Relaxed point defects in Y4CoGa12 (Im-3m)

Each is one defect in a periodic cell, named by the atoms that it adds and removes. Nearby atoms may have rearranged, and its site needn't be the most stable one. Unless it was free, the lattice is the bulk crystal's, which may come from another functional.

One interstitial Be atom (BeCo4Ga48Y16), relaxed in r2SCAN with the lattice free:
69
Lattice="8.511 8.5073 0 0 -8.5073 -8.6087 -17.022 -17.0145 -17.2174" pbc="T T T"
Ga -12.764 -21.227 -23.946
Y -6.361 -14.823 -23.556
Ga -12.764 -19.017 -21.721
Ga -10.499 -17.013 -21.597
Ga -15.174 -21.212 -21.48
Ga -8.534 -14.879 -21.483
Ga -12.764 -17.013 -20.27
Y -6.389 -14.871 -19.352
Y -14.82 -19.057 -19.337
Y -10.709 -19.057 -19.337
Y -10.709 -14.969 -19.337
Ga -8.509 -12.759 -19.349
Be -12.764 -17.013 -18.153
Ga -8.558 -14.602 -17.217
Ga -10.637 -12.788 -17.215
Ga -6.381 -12.731 -17.215
Ga -8.459 -10.917 -17.217
Ga -12.764 -14.838 -17.117
Ga -4.253 -10.681 -17.117
Ga -6.221 -8.506 -17.025
Ga -2.285 -8.506 -17.025
Y -6.446 -14.906 -15.144
Y -10.572 -10.613 -15.144
Ga -8.509 -12.76 -15.045
Ga -4.253 -8.506 -15.022
Y -6.361 -10.696 -14.948
Y -2.146 -6.316 -14.948
Ga -8.439 -8.506 -14.776
Ga -0.068 -8.506 -14.776
Ga -10.355 -12.704 -12.871
Co -4.253 -12.671 -12.905
Ga -8.534 -10.64 -12.874
Ga -6.405 -8.506 -12.863
Ga -2.102 -8.506 -12.863
Ga 0.027 -6.372 -12.874
Co -4.253 -4.34 -12.905
Ga 1.848 -4.307 -12.871
Ga -4.253 -10.284 -12.847
Ga -4.253 -6.728 -12.847
Ga -8.489 -8.506 -11.012
Ga -0.018 -8.506 -11.012
Ga -4.253 -8.506 -10.733
Y -2.118 -6.363 -10.743
Ga 0.002 -4.252 -10.741
Y 2.122 -2.141 -10.743
Ga -4.253 -4.252 -10.468
Ga -6.046 -8.506 -8.636
Ga -2.461 -8.506 -8.636
Ga -4.253 -6.355 -8.621
Ga 0.052 -6.094 -8.608
Ga 2.13 -4.281 -8.606
Ga -2.126 -4.223 -8.606
Ga -0.047 -2.41 -8.608
Ga 4.258 -2.15 -8.621
Co 0.067 0.001 -8.584
Co 8.448 0.001 -8.584
Ga -4.253 -4.292 -6.729
Y -2.061 -6.399 -6.536
Y 2.065 -2.105 -6.536
Ga 4.258 0.001 -6.469
Ga 0.002 -4.252 -6.436
Y -2.146 -2.189 -6.339
Ga 4.258 2.005 -4.504
Ga 1.993 0.001 -4.379
Ga 0.027 -2.133 -4.266
Ga 6.667 4.2 -4.262
Y 2.202 2.045 -2.12
Y 6.393 6.366 -2.135
Ga 4.258 4.255 -1.859
